Relaxed structures: CdS/ZnS0.25Te0.75 on InP(001)

Each layer is strained to the substrate's lattice, and an alloy is one quasirandom cell.

A superlattice of the two layers (Cd24S30Te18Zn24), relaxed in r2SCAN:
96
Lattice="8.3226 0 0 0 8.3226 0 0 0 35.257" pbc="T T T"
Cd 0.039 4.045 0.577
Cd 8.322 0.101 0.66
Cd 4.117 4.18 0.759
Cd 4.165 8.3 0.838
S 6.287 4.149 2.104
S 2.031 0.016 2.205
S 6.294 0.018 2.201
S 2.023 4.146 2.184
Cd 6.247 2.117 3.639
Cd 2.037 6.237 3.634
Cd 6.281 6.213 3.604
Cd 2.07 2.087 3.673
S 4.166 6.24 5.04
S 4.167 2.09 5.095
S 8.311 2.091 5.122
S 8.311 6.24 5.125
Cd 4.156 4.184 6.541
Cd 4.158 8.308 6.53
Cd 8.318 0.006 6.571
Cd 8.321 4.163 6.584
S 2.088 0.004 8.018
S 6.227 0.004 8.012
S 2.089 4.167 8.021
S 6.227 4.166 8.013
Cd 2.08 2.088 9.485
Cd 6.237 2.086 9.469
Cd 2.078 6.246 9.483
Cd 6.238 6.247 9.467
S 4.167 2.097 10.939
S 8.312 2.096 10.94
S 4.167 6.237 10.932
S 8.312 6.236 10.933
Cd 4.173 0.004 12.37
Cd 8.308 0.001 12.381
Cd 4.195 4.17 12.41
Cd 8.286 4.171 12.419
S 2.084 4.175 13.828
S 2.085 8.319 13.808
S 6.235 4.176 13.932
S 6.235 8.32 13.851
Cd 2.085 2.08 15.247
Cd 6.235 2.048 15.348
Cd 2.112 6.253 15.278
Cd 6.217 6.292 15.378
S 4.117 2.046 16.778
S 0.041 2.052 16.754
S 0.043 6.288 16.753
S 4.121 6.279 16.838
Zn 4.138 4.133 17.936
Zn 0.027 4.176 17.855
Zn 0.146 0.001 18.005
Zn 4.012 0.032 18.072
S 2.047 0.037 19.434
Te 6.273 0.019 19.433
Te 6.277 4.131 19.424
Te 2.048 4.157 19.464
Zn 2.06 6.43 20.795
Zn 1.941 1.937 20.884
Zn 6.26 6.236 20.932
Zn 6.426 2.068 21.028
Te 4.149 2.057 22.341
S 0.048 2.053 22.359
Te 0.035 6.261 22.447
Te 4.129 6.264 22.417
Zn 0.018 0.196 23.814
Zn 0.026 3.958 23.788
Zn 4.139 4.122 23.917
Zn 4.178 0.038 23.954
Te 2.061 0.074 25.441
Te 6.289 0.086 25.441
Te 2.05 4.056 25.445
Te 6.271 4.076 25.436
Zn 2.057 6.226 26.844
Zn 6.267 6.256 26.871
Zn 2.082 2.058 27.145
Zn 6.231 2.056 27.16
S 0.022 2.035 28.388
S 4.131 2.038 28.395
Te 0.021 6.252 28.423
Te 4.143 6.262 28.406
Zn 0.011 3.964 29.713
Zn 4.146 3.964 29.731
Zn 0.139 0.159 29.831
Zn 4.013 0.182 29.87
S 2.053 0.113 31.246
Te 6.256 0.084 31.263
Te 2.063 4.094 31.286
Te 6.255 4.055 31.274
Zn 2.062 6.442 32.528
Zn 6.216 6.237 32.684
Zn 1.943 1.937 32.797
Zn 6.418 2.056 32.961
S 0.055 2.036 34.231
Te 0.023 6.273 34.167
Te 4.101 6.277 34.18
Te 4.139 2.044 34.264
